Relaxed structures: P63/mmc Co(10-10) on Fm-3m LiF(100)

5 cells of Co(10-10) on 6 of LiF(100), with [0001] along [001]; the film is strained by −0.9% and −3.5% in the plane and +2.4% along its normal. The learned potential PET-MAD placed the film on the substrate, for up to three pairs of terminations. DFT then relaxed up to 6 Å on each side of the interface, with the rest of the substrate held and the rest of the film rigid, and the same atoms of each slab alone.

The interface (Co60F54Li54), relaxed in r2SCAN+rVV10:
168
Lattice="2.8046 2.8046 0 -8.4139 8.4139 0 0 0 43.2" pbc="T T F"
F -1.398 1.402 6.586
F -4.202 4.207 6.586
F -1.398 4.207 6.586
F -7.007 7.011 6.586
F -4.202 7.011 6.586
F -7.007 9.816 6.586
Li -2.803 2.803 6.668
Li 0.002 2.803 6.668
Li -5.608 5.607 6.668
Li -2.803 5.607 6.668
Li -8.412 8.412 6.668
Li -5.608 8.412 6.668
Li -1.398 1.404 8.602
F -2.802 2.804 8.613
F 0.003 2.804 8.613
Li -4.203 4.209 8.602
Li -1.398 4.209 8.602
F -5.607 5.609 8.613
F -2.802 5.609 8.613
Li -7.007 7.013 8.602
Li -4.203 7.013 8.602
F -8.411 8.413 8.613
F -5.607 8.413 8.613
Li -7.007 9.818 8.602
Li 0 0 10.602
F -1.402 1.402 10.602
F 1.402 1.402 10.602
Li -2.805 2.805 10.602
Li 0 2.805 10.602
F -4.207 4.207 10.602
F -1.402 4.207 10.602
Li -5.609 5.609 10.602
Li -2.805 5.609 10.602
F -7.012 7.012 10.602
F -4.207 7.012 10.602
Li -5.609 8.414 10.602
F 0 0 12.585
Li -1.402 1.402 12.585
Li 1.402 1.402 12.585
F -2.805 2.805 12.585
F 0 2.805 12.585
Li -4.207 4.207 12.585
Li -1.402 4.207 12.585
F -5.609 5.609 12.585
F -2.805 5.609 12.585
Li -7.012 7.012 12.585
Li -4.207 7.012 12.585
F -5.609 8.414 12.585
Li 0 0 14.568
F -1.402 1.402 14.568
F 1.402 1.402 14.568
Li -2.805 2.805 14.568
Li 0 2.805 14.568
F -4.207 4.207 14.568
F -1.402 4.207 14.568
Li -5.609 5.609 14.568
Li -2.805 5.609 14.568
F -7.012 7.012 14.568
F -4.207 7.012 14.568
Li -5.609 8.414 14.568
F 0 0 16.551
Li -1.402 1.402 16.551
Li 1.402 1.402 16.551
F -2.805 2.805 16.551
F 0 2.805 16.551
Li -4.207 4.207 16.551
Li -1.402 4.207 16.551
F -5.609 5.609 16.551
F -2.805 5.609 16.551
Li -7.012 7.012 16.551
Li -4.207 7.012 16.551
F -5.609 8.414 16.551
Li -0.001 0.002 18.531
F -1.401 1.402 18.531
Li -2.802 2.803 18.531
Li 0.001 2.805 18.54
F -4.211 4.212 18.541
F -1.406 4.211 18.529
Li -5.608 5.609 18.534
Li -2.803 5.609 18.543
F -7.006 7.007 18.541
F -4.207 7.012 18.541
Li -5.609 8.414 18.542
F -7.006 9.812 18.53
Li -1.402 1.403 20.521
Li 1.399 1.407 20.524
F -2.813 2.814 20.504
F 0.002 2.804 20.5
Li -4.2 4.202 20.515
Li -1.396 4.202 20.523
F -5.609 5.61 20.539
F -2.807 5.613 20.537
Li -7.014 7.016 20.511
Li -4.205 7.011 20.536
F -8.401 8.402 20.508
F -5.604 8.41 20.541
Li -0.011 0.012 22.437
Li -2.791 2.792 22.435
F -1.4 4.206 22.438
F -7.01 9.816 22.439
F -1.402 1.404 22.523
Li -5.607 5.608 22.455
F -4.205 7.012 22.46
Li 0.002 2.805 22.574
Li -2.794 5.602 22.591
Li -5.614 8.422 22.591
F -4.182 4.185 22.68
F -7.028 7.032 22.699
Co -7.238 7.256 25.044
Co -3.898 3.917 25.062
Co -0.526 0.546 25.247
Co -2.189 2.209 25.234
Co -5.565 5.586 25.284
Co -1.651 4.474 25.839
Co -6.677 9.5 25.842
Co 0.043 2.781 25.913
Co -3.319 6.143 25.88
Co -5.01 7.834 25.874
Co -1.359 1.38 27.336
Co -3.05 3.07 27.253
Co -4.708 4.728 27.288
Co -6.424 6.444 27.283
Co -8.08 8.1 27.256
Co 0.892 1.932 28.064
Co -0.806 3.63 28.065
Co -2.477 5.301 28.064
Co -4.164 6.988 28.057
Co -5.849 8.674 28.064
Co -0.513 0.533 29.469
Co -2.204 2.224 29.47
Co -3.882 3.902 29.473
Co -5.566 5.586 29.461
Co -7.249 7.269 29.474
Co 0.044 2.781 30.243
Co -1.64 4.465 30.246
Co -3.323 6.148 30.243
Co -5.004 7.829 30.243
Co -6.686 9.511 30.246
Co -1.358 1.379 31.658
Co -3.041 3.062 31.658
Co -4.724 4.745 31.658
Co -6.407 6.427 31.658
Co -8.089 8.11 31.658
Co 0.885 1.94 32.387
Co -0.797 3.623 32.387
Co -2.48 5.306 32.387
Co -4.163 6.988 32.387
Co -5.846 8.671 32.387
Co -0.517 0.538 33.845
Co -2.2 2.22 33.845
Co -3.883 3.903 33.845
Co -5.565 5.586 33.845
Co -7.248 7.269 33.845
Co 0.044 2.781 34.575
Co -1.639 4.464 34.575
Co -3.322 6.147 34.575
Co -5.004 7.83 34.575
Co -6.687 9.512 34.575
Co -1.358 1.379 36.033
Co -3.041 3.062 36.033
Co -4.724 4.745 36.033
Co -6.407 6.427 36.033
Co -8.089 8.11 36.033
Co 0.885 1.94 36.762
Co -0.797 3.623 36.762
Co -2.48 5.306 36.762
Co -4.163 6.988 36.762
Co -5.846 8.671 36.762

The strained slab of P63/mmc Co(10-10) alone (Co60), relaxed in r2SCAN+rVV10:
60
Lattice="2.8046 2.8046 0 -8.4139 8.4139 0 0 0 25.6" pbc="T T F"
Co -0.512 0.543 7.038
Co -2.195 2.226 7.038
Co -3.878 3.909 7.038
Co -5.56 5.592 7.038
Co -7.243 7.274 7.038
Co 0.049 2.787 7.726
Co -1.634 4.47 7.726
Co -3.317 6.152 7.726
Co -4.999 7.835 7.726
Co -6.682 9.518 7.726
Co -1.353 1.385 9.141
Co -3.036 3.067 9.141
Co -4.719 4.75 9.141
Co -6.402 6.433 9.141
Co -8.085 8.116 9.141
Co 0.89 1.945 9.925
Co -0.792 3.628 9.925
Co -2.475 5.311 9.925
Co -4.158 6.994 9.925
Co -5.841 8.677 9.925
Co -0.512 0.543 11.334
Co -2.195 2.226 11.334
Co -3.877 3.909 11.334
Co -5.56 5.591 11.334
Co -7.243 7.274 11.334
Co 0.049 2.787 12.11
Co -1.634 4.47 12.11
Co -3.317 6.152 12.11
Co -4.999 7.835 12.11
Co -6.682 9.518 12.11
Co -1.353 1.385 13.529
Co -3.036 3.067 13.529
Co -4.719 4.75 13.529
Co -6.402 6.433 13.529
Co -8.085 8.116 13.529
Co 0.89 1.945 14.258
Co -0.792 3.628 14.258
Co -2.475 5.311 14.258
Co -4.158 6.994 14.258
Co -5.841 8.677 14.258
Co -0.512 0.543 15.717
Co -2.195 2.226 15.717
Co -3.878 3.909 15.717
Co -5.56 5.591 15.717
Co -7.243 7.274 15.717
Co 0.049 2.787 16.446
Co -1.634 4.47 16.446
Co -3.317 6.152 16.446
Co -4.999 7.835 16.446
Co -6.682 9.518 16.446
Co -1.353 1.385 17.905
Co -3.036 3.067 17.905
Co -4.719 4.75 17.905
Co -6.402 6.433 17.905
Co -8.085 8.116 17.905
Co 0.89 1.945 18.634
Co -0.792 3.628 18.634
Co -2.475 5.311 18.634
Co -4.158 6.994 18.634
Co -5.841 8.677 18.634
